Fr2HfF6 (P-3m1)

The starting structure is a guess, made by putting other elements into another crystal's structure, with its cell estimated from like compounds, by learned potentials and a fit to DFT's volumes.

How was it computed?
VASP relaxed the cell in HSE06, with PBE PAW potentials (F, Hf_pv, Fr_sv), a 520 eV cutoff, Gaussian smearing of 0.02 eV, 25% exact exchange screened at 0.2 1/Å, and energies, forces and stresses corrected to twice the k-points along each axis by r2SCAN's change. A copy was also relaxed with r2SCAN (VASP) and the machine-learned potential PET-MAD-S 1.6.

Computing times, on virtual CPUs of a shared AMD EPYC server
Method | k-points | One run
HSE06 (VASP) | 3×3×3 | 6.6 min on 16 CPUs
r2SCAN (VASP) | 5×5×5 | 5.4 min on 2 CPUs
r2SCAN+rVV10 (VASP) | 5×5×5 | 14 min on 2 CPUs
r2SCAN0 (VASP) | 3×3×3 | 5.3 min on 12 CPUs
HSE06+BSE (VASP) | 4×4×4 | 12 min on 16 CPUs
PET-MAD-S 1.6 | n/a | under 1 s on 1 CPU
One run is the wall time to compute the 9-atom cell from scratch, at fixed geometry with those k-points, plus any analysis of its bands, orbitals and charges, which differs between methods. Semilocal runs correct the energies, forces and stresses of HSE06 (VASP) for a coarse k-mesh, and a single run's time leaves them out. The time of a method with +BSE in its name includes its semilocal bands and screening, but not the run whose gap it borrows.

The HSE06 k-mesh is coarse, which can put its gap about 0.05 eV off.

Where are the atoms?
data_Fr2HfF6
_symmetry_space_group_name_H-M 'P-3m1'
_symmetry_Int_Tables_number 164
_cell_length_a 6.542
_cell_length_b 6.542
_cell_length_c 5.19
_cell_angle_alpha 90
_cell_angle_beta 90
_cell_angle_gamma 120
loop_
_atom_site_label
_atom_site_fract_x
_atom_site_fract_y
_atom_site_fract_z
F1 0.1467 0.2933 0.2132
Hf1 0 0 0
Fr1 0.6667 0.3333 0.3084

What is known of its stability?
At 0 K, PET-MAD-S 1.6 finds no imaginary vibration in a supercell of 72 atoms.

What does the calculation predict?
Property | Method and value
Band gap (eV) | HSE06 gives 8.87, r2SCAN gives 7.85
Formation energy (eV/atom) | HSE06 gives −3.581, r2SCAN gives −3.734, PET-MAD-S 1.6 gives −3.678
Volume per atom (Å³) | HSE06 gives 21.38, r2SCAN gives 20.40, PET-MAD-S 1.6 gives 21.93
Bulk modulus (GPa) | PET-MAD-S 1.6 gives 19

In HSE06 the gap is direct; the valence edge is mainly F p; the conduction edge is mainly Fr s and F s. Excitons were added by the Bethe-Salpeter equation (HSE06+BSE, in VASP), on r2SCAN bands moved rigidly to the gap of HSE06. In tests, such excitons' binding energies lay 10 to 90% above those of published calculations. The ions are held still. In a polar crystal their screening weakens the real binding, at times severalfold if it is well under 1 eV. The equation's k-mesh and limited bands can put its refractive index 5% off, or 10% near the absorption edge. HSE06's gap is often 1 to 3 eV too narrow in a wide-gap crystal, and about 1 eV in a thin film, which puts the excitons too low by as much, and an index up to 15% too high. In HSE06+BSE, the lowest direct exciton's binding energy is 2.73 eV, the lowest bright exciton's energy is 6.51 eV and the mean refractive index at 589 nm is 1.57. The binding energy counts from the smallest direct gap, and that exciton is dark or weak.